Relaxed crystal structures

Ca2GeN2 (P42/mbc), relaxed in r2SCAN:
{"group": "P4_2/mbc", "cell": {"a": 11.157, "c": 5.016}, "sites": [["Ca", "8h", 0.021, 0.35, 0], ["Ca", "8h", 0.1327, 0.9248, 0], ["Ge", "8h", 0.2454, 0.6558, 0], ["N", "8h", 0.0898, 0.1358, 0], ["N", "8h", 0.1634, 0.5092, 0]]}

Ca2SiN2 (P42/mbc), relaxed in r2SCAN:
{"group": "P4_2/mbc", "cell": {"a": 11.014, "c": 4.962}, "sites": [["Ca", "8h", 0.0218, 0.3483, 0], ["Ca", "8h", 0.1321, 0.9176, 0], ["Si", "8h", 0.2445, 0.6476, 0], ["N", "8h", 0.0994, 0.1357, 0], ["N", "8h", 0.1645, 0.5122, 0]]}

Ca2SiN2 (P42/mbc), no spin, relaxed in r2SCAN:
{"group": "P4_2/mbc", "cell": {"a": 11.014, "c": 4.962}, "sites": [["Ca", "8h", 0.0218, 0.3483, 0], ["Ca", "8h", 0.1321, 0.9176, 0], ["Si", "8h", 0.2445, 0.6476, 0], ["N", "8h", 0.0994, 0.1357, 0], ["N", "8h", 0.1645, 0.5122, 0]]}

Ca2SnN2 (P42/mbc), relaxed in r2SCAN:
{"group": "P4_2/mbc", "cell": {"a": 11.585, "c": 5.098}, "sites": [["Ca", "8h", 0.0226, 0.3516, 0], ["Ca", "8h", 0.1289, 0.9319, 0], ["Sn", "8h", 0.2495, 0.6602, 0], ["N", "8h", 0.0748, 0.1341, 0], ["N", "8h", 0.1617, 0.5024, 0]]}

Sr2GeN2 (P42/mbc), relaxed in r2SCAN:
{"group": "P4_2/mbc", "cell": {"a": 11.768, "c": 5.387}, "sites": [["Sr", "8h", 0.0222, 0.3483, 0], ["Sr", "8h", 0.133, 0.919, 0], ["Ge", "8h", 0.2441, 0.6508, 0], ["N", "8h", 0.0989, 0.1337, 0], ["N", "8h", 0.1656, 0.5119, 0]]}

Mg2GeN2 (P42/mbc), relaxed in r2SCAN:
{"group": "P4_2/mbc", "cell": {"a": 10.381, "c": 4.389}, "sites": [["Mg", "8h", 0.0236, 0.3524, 0], ["Mg", "8h", 0.1289, 0.9368, 0], ["Ge", "8h", 0.2481, 0.6607, 0], ["N", "8h", 0.0754, 0.1384, 0], ["N", "8h", 0.1626, 0.5017, 0]]}

Mg2GeN2 (P42/mbc), relaxed in PBEsol:
{"group": "P4_2/mbc", "cell": {"a": 10.355, "c": 4.409}, "sites": [["Mg", "8h", 0.0227, 0.3526, 0], ["Mg", "8h", 0.1288, 0.9365, 0], ["Ge", "8h", 0.2488, 0.6623, 0], ["N", "8h", 0.0738, 0.139, 0], ["N", "8h", 0.1625, 0.5025, 0]]}

Ca2PbN2 (P42/mbc), relaxed in r2SCAN:
{"group": "P4_2/mbc", "cell": {"a": 11.715, "c": 5.204}, "sites": [["Ca", "8h", 0.0218, 0.3526, 0], ["Ca", "8h", 0.1295, 0.9369, 0], ["Pb", "8h", 0.2514, 0.6654, 0], ["N", "8h", 0.0674, 0.1332, 0], ["N", "8h", 0.162, 0.4984, 0]]}

Sr2PbN2 (P42/mbc), relaxed in r2SCAN:
{"group": "P4_2/mbc", "cell": {"a": 12.3, "c": 5.509}, "sites": [["Sr", "8h", 0.0224, 0.351, 0], ["Sr", "8h", 0.1314, 0.9324, 0], ["Pb", "8h", 0.2486, 0.6633, 0], ["N", "8h", 0.0772, 0.1328, 0], ["N", "8h", 0.1631, 0.5038, 0]]}
